Relaxed surfaces of Ca7TeTa16O48 (I4/mmm)

Miller indices refer to the conventional cell with roughly a = 11.0 Å, c = 15.4 Å. A slab's termination, or an adsorbate's site, needn't be the most stable one. Unless it was free, the lattice is the bulk crystal's, which may come from another functional.

A (110) slab (14 Ca, 96 O, 32 Ta and 2 Te atoms), relaxed in r2SCAN with the first 60 atoms held:
144
Lattice="10.9875 0 0 -0.0459 10.9874 0 0 0 30.5912" pbc="T T F"
O 4.312 1.189 13.079
O 1.171 4.317 13.079
O 9.771 6.671 13.079
O 6.63 9.799 13.079
O 1.63 1.637 13.15
O 3.904 3.92 13.246
O 7.038 7.067 13.246
O 9.311 9.35 13.15
O 7.111 1.605 13.297
Ta 5.509 2.75 13.332
O 9.367 3.87 13.297
Ta 2.727 5.52 13.332
Ta 8.215 5.467 13.332
O 1.575 7.117 13.297
Ta 5.433 8.238 13.332
O 3.831 9.383 13.297
Ta 2.764 0.028 13.357
Ta 0.016 2.764 13.357
Ta 10.925 8.224 13.357
Ta 8.178 10.959 13.357
O 9.873 1.11 13.723
O 6.622 4.348 13.671
O 4.32 6.64 13.671
O 1.068 9.878 13.723
Te 0 0 15.296
Ca 5.494 0 15.296
O 3.15 0.123 15.296
O 5.356 2.474 15.296
O 0.11 3.151 15.296
O 2.452 5.366 15.296
Ca -0.023 5.494 15.296
Ca 5.471 5.494 15.296
O 8.49 5.621 15.296
O 10.832 7.836 15.296
O 5.586 8.513 15.296
O 7.791 10.864 15.296
O 9.873 1.11 16.868
O 6.622 4.348 16.92
O 4.32 6.64 16.92
O 1.068 9.878 16.868
Ta 2.764 0.028 17.234
Ta 0.016 2.764 17.234
Ta 10.925 8.224 17.234
Ta 8.178 10.959 17.234
O 7.111 1.605 17.294
Ta 5.509 2.75 17.259
O 3.904 3.92 17.345
O 9.367 3.87 17.294
Ta 2.727 5.52 17.259
Ta 8.215 5.467 17.259
O 1.575 7.117 17.294
O 7.038 7.067 17.345
Ta 5.433 8.238 17.259
O 3.831 9.383 17.294
O 1.63 1.637 17.441
O 9.311 9.35 17.441
O 4.312 1.189 17.512
O 1.171 4.317 17.512
O 9.771 6.671 17.512
O 6.63 9.799 17.512
Ca 5.494 0 7.062
O 5.393 2.249 7.427
O 5.548 8.738 7.427
O 3.2 0.072 7.462
O 7.741 10.915 7.462
Ca 0 0 7.889
O 9.618 1.428 9.011
O 1.323 9.559 9.011
O 1.246 1.4 9.107
Ta 5.45 2.769 9.133
O 6.995 4.026 9.117
O 9.72 4.228 9.067
O 1.222 6.759 9.067
O 3.947 6.961 9.117
Ta 5.491 8.218 9.133
O 9.696 9.587 9.107
Ta 2.872 0.014 9.24
O 4.062 4.211 9.225
O 6.88 6.777 9.225
Ta 8.07 10.974 9.24
O 6.82 1.361 9.594
Ta 10.928 2.803 9.599
Ta 8.196 5.432 9.551
Ta 2.746 5.555 9.551
Ta 0.014 8.185 9.599
O 4.122 9.626 9.594
O 3.994 1.516 9.729
O 6.948 9.471 9.729
O 1.462 4.003 9.766
O 9.479 6.985 9.766
Ca 7.949 2.506 11.299
Ca 2.992 8.481 11.299
O 8.455 0.198 11.425
Ca 3.006 2.627 11.423
O 10.566 2.564 11.377
O 5.623 2.963 11.42
O 8.049 5.144 11.356
O 2.893 5.843 11.356
O 5.319 8.024 11.42
O 0.375 8.424 11.377
Ca 7.936 8.361 11.423
O 2.486 10.789 11.425
O 10.749 2.54 19.139
O 0.193 8.447 19.139
O 8.391 0.352 19.228
Ca 8.392 2.882 19.164
Ca 2.416 3.025 19.247
O 8.002 5.263 19.17
O 2.939 5.725 19.17
Ca 8.526 7.962 19.247
Ca 2.55 8.105 19.164
O 2.551 10.635 19.228
O 5.805 2.891 19.269
O 5.137 8.097 19.269
O 1.169 4.246 20.786
O 9.773 6.742 20.786
Ta 8.311 0.033 21.035
O 9.282 3.828 21.025
O 1.66 7.159 21.025
Ta 2.631 10.954 21.035
O 1.572 1.548 21.08
Ta 5.441 2.691 21.06
O 3.891 3.909 21.051
O 7.051 7.078 21.051
Ta 5.5 8.296 21.06
O 9.37 9.44 21.08
O 4.24 1.235 21.263
Ta 2.552 5.429 21.322
Ta 8.39 5.558 21.322
O 6.701 9.753 21.263
O 7.016 1.584 21.363
Ta 10.895 2.727 21.39
Ta 0.047 8.26 21.39
O 3.926 9.404 21.363
O 9.707 1.149 21.617
O 1.234 9.839 21.617
O 6.458 4.352 21.857
O 4.484 6.636 21.857
O 0.058 3.264 23.082
O 2.163 5.41 23.074
O 8.779 5.577 23.074
O 10.884 7.724 23.082
Te 5.471 5.494 23.156
Ca -0.023 5.494 23.636

A (110) slab (14 Ca, 96 O, 32 Ta and 2 Te atoms), relaxed in r2SCAN with the first 60 atoms held:
144
Lattice="10.9875 0 0 -0.0459 10.9874 0 0 0 29.0186" pbc="T T F"
O 4.312 1.189 13.079
O 1.171 4.317 13.079
O 9.771 6.671 13.079
O 6.63 9.799 13.079
O 1.63 1.637 13.15
O 3.904 3.92 13.246
O 7.038 7.067 13.246
O 9.311 9.35 13.15
O 7.111 1.605 13.297
Ta 5.509 2.75 13.332
O 9.367 3.87 13.297
Ta 2.727 5.52 13.332
Ta 8.215 5.467 13.332
O 1.575 7.117 13.297
Ta 5.433 8.238 13.332
O 3.831 9.383 13.297
Ta 2.764 0.028 13.357
Ta 0.016 2.764 13.357
Ta 10.925 8.224 13.357
Ta 8.178 10.959 13.357
O 9.873 1.11 13.723
O 6.622 4.348 13.671
O 4.32 6.64 13.671
O 1.068 9.878 13.723
Te 0 0 15.296
Ca 5.494 0 15.296
O 3.15 0.123 15.296
O 5.356 2.474 15.296
O 0.11 3.151 15.296
O 2.452 5.366 15.296
Ca -0.023 5.494 15.296
Ca 5.471 5.494 15.296
O 8.49 5.621 15.296
O 10.832 7.836 15.296
O 5.586 8.513 15.296
O 7.791 10.864 15.296
O 9.873 1.11 16.868
O 6.622 4.348 16.92
O 4.32 6.64 16.92
O 1.068 9.878 16.868
Ta 2.764 0.028 17.234
Ta 0.016 2.764 17.234
Ta 10.925 8.224 17.234
Ta 8.178 10.959 17.234
O 7.111 1.605 17.294
Ta 5.509 2.75 17.259
O 3.904 3.92 17.345
O 9.367 3.87 17.294
Ta 2.727 5.52 17.259
Ta 8.215 5.467 17.259
O 1.575 7.117 17.294
O 7.038 7.067 17.345
Ta 5.433 8.238 17.259
O 3.831 9.383 17.294
O 1.63 1.637 17.441
O 9.311 9.35 17.441
O 4.312 1.189 17.512
O 1.171 4.317 17.512
O 9.771 6.671 17.512
O 6.63 9.799 17.512
Ca 5.494 0 6.939
Ca -0.023 5.494 6.939
O 3.31 0.046 7.617
O 5.427 2.115 7.625
O 0.032 3.31 7.617
O 2.092 5.436 7.625
O 8.849 5.551 7.625
O 10.909 7.678 7.617
O 5.514 8.872 7.625
O 7.632 10.941 7.617
Ca 0 0 7.839
Te 5.471 5.494 8.187
O 6.729 4.24 9.027
O 4.212 6.747 9.027
O 9.656 1.326 9.081
O 4.252 4.27 9.128
O 6.69 6.718 9.128
O 1.286 9.662 9.081
O 1.303 1.308 9.209
O 9.639 9.679 9.209
Ta 2.778 0.002 9.349
Ta -0.009 2.778 9.349
Ta 10.951 8.209 9.349
Ta 8.163 10.985 9.349
Ta 5.48 2.536 9.38
Ta 2.513 5.49 9.38
Ta 8.428 5.497 9.38
Ta 5.462 8.451 9.38
O 7.009 1.515 9.788
O 9.456 3.972 9.788
O 1.486 7.016 9.788
O 3.932 9.473 9.788
O 3.95 1.528 9.94
O 1.512 3.957 9.94
O 9.43 7.031 9.94
O 6.991 9.459 9.94
Ca 8.272 2.704 11.413
Ca 2.669 8.284 11.413
O 8.493 0.24 11.499
O 10.737 2.494 11.499
Ca 2.778 2.79 11.516
O 5.659 3.021 11.459
O 7.944 5.316 11.459
O 2.998 5.672 11.459
O 5.283 7.966 11.459
Ca 8.163 8.197 11.516
O 0.205 8.494 11.499
O 2.449 10.747 11.499
Ca 8.236 2.74 19.038
Ca 2.705 8.248 19.038
Ca 2.772 2.784 19.213
Ca 8.169 8.204 19.213
O 8.412 0.336 19.294
O 10.641 2.575 19.294
O 5.803 2.924 19.312
O 8.042 5.172 19.312
O 2.9 5.815 19.312
O 5.139 8.063 19.312
O 0.301 8.413 19.294
O 2.53 10.652 19.294
Ta 8.272 0.048 21.101
O 4.079 1.412 21.094
Ta 10.928 2.716 21.101
Ta 5.536 2.772 21.127
O 1.395 4.085 21.094
Ta 8.193 5.44 21.127
Ta 2.749 5.548 21.127
O 9.547 6.903 21.094
Ta 5.405 8.216 21.127
Ta 0.013 8.272 21.101
O 6.863 9.576 21.094
Ta 2.67 10.939 21.101
O 1.41 1.415 21.289
O 4.065 4.082 21.279
O 6.876 6.905 21.279
O 9.532 9.572 21.289
O 6.871 1.376 21.481
O 9.595 4.11 21.481
O 1.347 6.877 21.481
O 4.07 9.612 21.481
O 9.616 1.366 21.648
O 1.325 9.622 21.648
O 6.839 4.132 21.677
O 4.103 6.856 21.677

A (110) slab (14 Ca, 96 O, 32 Ta and 2 Te atoms), relaxed in r2SCAN with the first 60 atoms held:
144
Lattice="10.9875 0 0 -0.0459 10.9874 0 0 0 29.0186" pbc="T T F"
O 4.312 1.189 13.079
O 1.171 4.317 13.079
O 9.771 6.671 13.079
O 6.63 9.799 13.079
O 1.63 1.637 13.15
O 3.904 3.92 13.246
O 7.038 7.067 13.246
O 9.311 9.35 13.15
O 7.111 1.605 13.297
Ta 5.509 2.75 13.332
O 9.367 3.87 13.297
Ta 2.727 5.52 13.332
Ta 8.215 5.467 13.332
O 1.575 7.117 13.297
Ta 5.433 8.238 13.332
O 3.831 9.383 13.297
Ta 2.764 0.028 13.357
Ta 0.016 2.764 13.357
Ta 10.925 8.224 13.357
Ta 8.178 10.959 13.357
O 9.873 1.11 13.723
O 6.622 4.348 13.671
O 4.32 6.64 13.671
O 1.068 9.878 13.723
Te 0 0 15.296
Ca 5.494 0 15.296
O 3.15 0.123 15.296
O 5.356 2.474 15.296
O 0.11 3.151 15.296
O 2.452 5.366 15.296
Ca -0.023 5.494 15.296
Ca 5.471 5.494 15.296
O 8.49 5.621 15.296
O 10.832 7.836 15.296
O 5.586 8.513 15.296
O 7.791 10.864 15.296
O 9.873 1.11 16.868
O 6.622 4.348 16.92
O 4.32 6.64 16.92
O 1.068 9.878 16.868
Ta 2.764 0.028 17.234
Ta 0.016 2.764 17.234
Ta 10.925 8.224 17.234
Ta 8.178 10.959 17.234
O 7.111 1.605 17.294
Ta 5.509 2.75 17.259
O 3.904 3.92 17.345
O 9.367 3.87 17.294
Ta 2.727 5.52 17.259
Ta 8.215 5.467 17.259
O 1.575 7.117 17.294
O 7.038 7.067 17.345
Ta 5.433 8.238 17.259
O 3.831 9.383 17.294
O 1.63 1.637 17.441
O 9.311 9.35 17.441
O 4.312 1.189 17.512
O 1.171 4.317 17.512
O 9.771 6.671 17.512
O 6.63 9.799 17.512
Ca 5.494 0 6.94
Ca -0.023 5.494 6.94
O 3.31 0.047 7.618
O 5.428 2.115 7.625
O 0.033 3.31 7.618
O 2.093 5.437 7.625
O 8.849 5.551 7.625
O 10.908 7.677 7.618
O 5.514 8.872 7.625
O 7.631 10.94 7.618
Ca 0 0 7.84
Te 5.471 5.494 8.187
O 6.729 4.24 9.027
O 4.212 6.747 9.027
O 9.655 1.327 9.081
O 4.252 4.27 9.128
O 6.69 6.718 9.128
O 1.286 9.661 9.081
O 1.302 1.307 9.209
O 9.64 9.68 9.209
Ta 2.778 0.003 9.35
Ta -0.009 2.778 9.35
Ta 10.951 8.209 9.35
Ta 8.163 10.985 9.35
Ta 5.48 2.536 9.38
Ta 2.513 5.49 9.38
Ta 8.428 5.497 9.38
Ta 5.462 8.451 9.38
O 7.009 1.515 9.787
O 9.456 3.972 9.787
O 1.485 7.015 9.787
O 3.933 9.473 9.787
O 3.949 1.53 9.939
O 1.513 3.955 9.939
O 9.429 7.032 9.939
O 6.992 9.458 9.939
Ca 8.273 2.703 11.413
Ca 2.669 8.284 11.413
O 8.492 0.24 11.498
O 10.737 2.495 11.498
Ca 2.779 2.791 11.517
O 5.659 3.021 11.459
O 7.944 5.316 11.459
O 2.998 5.672 11.459
O 5.283 7.966 11.459
Ca 8.162 8.196 11.517
O 0.205 8.493 11.498
O 2.45 10.747 11.498
Ca 8.239 2.738 19.035
Ca 2.703 8.25 19.035
Ca 2.761 2.772 19.222
Ca 8.181 8.215 19.222
O 8.407 0.34 19.292
O 10.636 2.579 19.292
O 5.808 2.926 19.311
O 8.04 5.167 19.311
O 2.901 5.82 19.311
O 5.133 8.062 19.311
O 0.305 8.408 19.292
O 2.534 10.647 19.292
O 4.042 1.446 21.016
O 1.429 4.048 21.016
O 9.513 6.939 21.016
O 6.9 9.542 21.016
Ta 8.263 0.047 21.1
Ta 10.929 2.724 21.1
Ta 5.531 2.767 21.124
Ta 8.198 5.445 21.124
Ta 2.744 5.543 21.124
Ta 5.41 8.221 21.124
Ta 0.013 8.263 21.1
Ta 2.679 10.94 21.1
O 1.38 1.386 21.337
O 9.561 9.601 21.337
O 4.088 4.105 21.37
O 6.854 6.883 21.37
O 6.816 1.327 21.515
O 9.643 4.166 21.515
O 1.298 6.822 21.515
O 4.126 9.661 21.515
O 9.573 1.409 21.61
O 6.885 4.086 21.629
O 4.057 6.902 21.629
O 1.369 9.578 21.61

A (001) slab (14 Ca, 96 O, 32 Ta and 2 Te atoms), relaxed in r2SCAN with the first 60 atoms held:
144
Lattice="11.0105 0 0 0 11.0105 0 0 0 30.5262" pbc="T T F"
O 1.517 1.517 12.953
O 9.493 1.517 12.953
O 4.056 4.056 13.042
O 6.954 4.056 13.042
O 4.056 6.954 13.042
O 6.954 6.954 13.042
O 1.517 9.493 12.953
O 9.493 9.493 12.953
Ta 2.742 0 13.293
Ta 8.269 0 13.293
Ta 0 2.742 13.293
Ta 5.505 2.729 13.345
Ta 2.729 5.505 13.345
Ta 8.282 5.505 13.345
Ta 0 8.269 13.293
Ta 5.505 8.282 13.345
O 4.156 1.33 13.664
O 6.855 1.33 13.664
O 1.33 4.156 13.664
O 9.68 4.156 13.664
O 1.33 6.855 13.664
O 9.68 6.855 13.664
O 4.156 9.68 13.664
O 6.855 9.68 13.664
Te 0 0 15.263
O 2.224 0 15.263
Ca 5.505 0 15.263
O 8.787 0 15.263
O 0 2.224 15.263
O 5.505 3.208 15.263
Ca 0 5.505 15.263
O 3.208 5.505 15.263
Ca 5.505 5.505 15.263
O 7.802 5.505 15.263
O 5.505 7.802 15.263
O 0 8.787 15.263
O 4.156 1.33 16.862
O 6.855 1.33 16.862
O 1.33 4.156 16.862
O 9.68 4.156 16.862
O 1.33 6.855 16.862
O 9.68 6.855 16.862
O 4.156 9.68 16.862
O 6.855 9.68 16.862
Ta 2.742 0 17.233
Ta 8.269 0 17.233
Ta 0 2.742 17.233
Ta 5.505 2.729 17.181
Ta 2.729 5.505 17.181
Ta 8.282 5.505 17.181
Ta 0 8.269 17.233
Ta 5.505 8.282 17.181
O 4.056 4.056 17.484
O 6.954 4.056 17.484
O 4.056 6.954 17.484
O 6.954 6.954 17.484
O 1.517 1.517 17.574
O 9.493 1.517 17.574
O 1.517 9.493 17.574
O 9.493 9.493 17.574
Ca 0 0 7.065
O 2.245 0 7.467
O 8.766 0 7.467
O 0 2.245 7.467
O 0 8.766 7.467
Ca 5.505 0 7.81
Ca 0 5.505 7.81
O 4.184 1.411 8.948
O 6.826 1.411 8.948
O 1.411 4.184 8.948
O 9.6 4.184 8.948
O 1.411 6.826 8.948
O 9.6 6.826 8.948
O 4.184 9.6 8.948
O 6.826 9.6 8.948
Ta 2.679 0 9.234
Ta 8.331 0 9.234
Ta 0 2.679 9.234
Ta 0 8.331 9.234
O 4.091 4.091 9.462
O 6.92 4.091 9.462
O 4.091 6.92 9.462
O 6.92 6.92 9.462
Ta 5.505 2.734 9.565
Ta 2.734 5.505 9.565
Ta 8.276 5.505 9.565
Ta 5.505 8.276 9.565
O 1.461 1.461 9.719
O 9.549 1.461 9.719
O 1.461 9.549 9.719
O 9.549 9.549 9.719
O 5.505 2.372 11.345
O 2.372 5.505 11.345
O 8.639 5.505 11.345
O 5.505 8.639 11.345
O 3.129 0 11.365
O 7.881 0 11.365
Ca 2.625 2.625 11.372
Ca 8.385 2.625 11.372
O 0 3.129 11.365
O 0 7.881 11.365
Ca 2.625 8.385 11.372
Ca 8.385 8.385 11.372
O 5.505 2.387 19.113
O 2.387 5.505 19.113
O 8.623 5.505 19.113
O 5.505 8.623 19.113
O 3.107 0 19.176
O 7.903 0 19.176
Ca 2.86 2.86 19.188
Ca 8.15 2.86 19.188
O 0 3.107 19.176
O 0 7.903 19.176
Ca 2.86 8.15 19.188
Ca 8.15 8.15 19.188
O 4.052 4.052 20.652
O 6.959 4.052 20.652
O 4.052 6.959 20.652
O 6.959 6.959 20.652
Ta 2.823 0 21.002
Ta 8.188 0 21.002
Ta 0 2.823 21.002
Ta 0 8.188 21.002
O 1.405 1.405 21.074
O 9.605 1.405 21.074
O 1.405 9.605 21.074
O 9.605 9.605 21.074
Ta 5.505 2.799 21.154
Ta 2.799 5.505 21.154
Ta 8.212 5.505 21.154
Ta 5.505 8.212 21.154
O 4.083 1.409 21.394
O 6.927 1.409 21.394
O 1.409 4.083 21.394
O 9.601 4.083 21.394
O 1.409 6.927 21.394
O 9.601 6.927 21.394
O 4.083 9.601 21.394
O 6.927 9.601 21.394
O 5.505 3.65 22.872
O 3.65 5.505 22.872
O 7.361 5.505 22.872
O 5.505 7.361 22.872
Te 5.505 5.505 23.562

A (101) slab (14 Ca, 96 O, 32 Ta and 2 Te atoms), relaxed in r2SCAN with the first 87 atoms held:
144
Lattice="10.9875 0 0 5.4708 9.5287 0 0 0 33.0333" pbc="T T F"
O 6.733 3.898 11.841
O 11.321 1.73 11.983
O 7.138 8.957 11.983
O 14.053 6.462 12.053
O 12.601 8.97 12.053
Ca 2.804 1.624 12.158
Ca 8.298 1.624 12.158
O 12.184 4.4 12.158
Ca 5.54 6.388 12.158
Ca 11.033 6.388 12.158
O 9.882 8.376 12.158
O 5.275 1.517 12.332
O 3.942 3.819 12.332
O 9.466 3.806 12.262
O 8.014 6.314 12.262
O 15.334 8.878 12.474
Ta 5.579 3.23 13.271
Ta 11.071 3.202 13.268
Ta 8.289 8.007 13.268
Ta 13.778 7.977 13.311
O 12.184 7.054 14.031
O 7.193 2.411 14.072
O 5.673 5.037 14.072
O 3.019 0.211 14.183
O 1.686 2.513 14.183
O 9.874 2.095 14.397
O 6.733 7.52 14.397
O 10.918 4.647 14.625
O 14.929 7.084 14.636
O 9.466 7.155 14.625
O 13.577 9.42 14.636
O 4.448 2.575 14.833
Ta 8.326 1.653 15.506
Ta 5.579 6.398 15.506
Ta 11.071 6.41 15.532
Ta 2.799 1.621 15.552
O 1.251 0.724 16.34
O 8.713 3.292 16.546
O 12.673 5.778 16.487
O 7.193 5.917 16.546
O 11.321 8.114 16.487
O 6.677 1.296 16.647
Te 5.563 3.221 16.647
Ca 11.056 3.221 16.647
O 4.448 5.145 16.647
Ca 8.298 7.985 16.647
Ca 13.792 7.985 16.647
O 3.932 0.524 16.747
O 2.412 3.15 16.747
O 9.44 0.663 16.806
O 5.275 7.856 16.806
O 9.874 5.717 16.953
Ta 8.326 4.821 17.741
Ta 0.054 0.031 17.761
Ta 5.546 0.043 17.787
Ta 2.799 4.788 17.787
O 6.677 3.866 18.46
O 11.194 1.794 18.668
O 14.006 6.55 18.657
O 7.13 8.815 18.668
O 12.654 8.885 18.657
O 12.238 4.346 18.896
O 9.863 8.449 18.896
O 9.44 3.928 19.11
O 8.107 6.23 19.11
O 5.453 1.404 19.221
O 3.932 4.03 19.221
O 15.399 8.916 19.262
Ta 5.546 3.211 20.022
Ta 11.042 3.239 20.025
Ta 8.307 7.963 20.025
Ta 13.806 7.993 19.982
O 12.25 7.092 20.819
O 3.111 0.127 21.031
O 1.659 2.635 21.031
O 7.183 2.622 20.961
O 5.85 4.924 20.961
Ca 0.092 0.053 21.135
Ca 5.586 0.053 21.135
O 9.928 2.041 21.135
Ca 2.827 4.818 21.135
Ca 8.321 4.818 21.135
O 6.714 7.594 21.135
O 14.983 7 21.24
O 13.531 9.508 21.24
O 10.792 4.711 21.31
O 9.459 7.013 21.31
Te 11.177 0.618 7.407
O 1.623 2.155 7.448
O 5.951 6.444 7.372
O 7.344 1.212 7.477
O 11.07 5.334 7.539
O 14.07 6.406 7.547
Ca 11.025 9.489 7.554
O 4.217 1.651 7.697
O 9.971 1.962 7.798
Ca 13.027 4.479 7.782
Ca 7.947 5.864 7.938
O 9.626 7.564 7.856
O 15.37 8.8 7.948
Ta 4.578 6.89 8.469
Ta 2.849 1.585 8.868
Ta 8.293 1.798 8.9
Ta 10.871 6.555 8.882
O 1.142 0.397 9.177
O 8.268 3.644 9.272
O 11.466 8.36 9.573
O 4.181 5.402 9.82
O 2.639 3.138 9.89
O 12.453 5.745 9.886
O 6.998 5.862 9.937
O 3.822 0.605 10.228
O 9.462 0.925 10.238
O 6.85 1.338 10.187
O 9.743 5.825 10.175
O 5.136 7.823 10.243
Ta 2.804 4.872 11.026
Ta 8.134 4.876 10.968
Ta 5.462 9.493 11.042
Ta 5.589 0.082 11.051
O 4.383 2.592 21.474
Ta 8.338 1.664 22.248
Ta 5.593 6.395 22.26
Ta 11.062 6.402 22.269
Ta 2.899 1.629 22.365
O 1.226 0.727 23.001
O 8.627 3.394 23.147
O 7.272 5.819 23.145
O 12.751 5.885 23.121
O 11.066 8.228 23.151
O 6.688 1.366 23.356
O 4.528 5.21 23.378
O 2.493 3.197 23.484
O 9.388 0.792 23.629
O 5.37 7.796 23.604
O 10.149 5.805 23.888
Ta 5.299 0.324 23.992
O 3.593 0.988 24.136
Ta 10.996 0.025 24.287
Ta 2.885 4.853 24.264
Ta 8.515 4.923 24.266
O 8.065 4.67 25.916
O 0.392 0.217 25.96
O 13.737 5.049 25.98
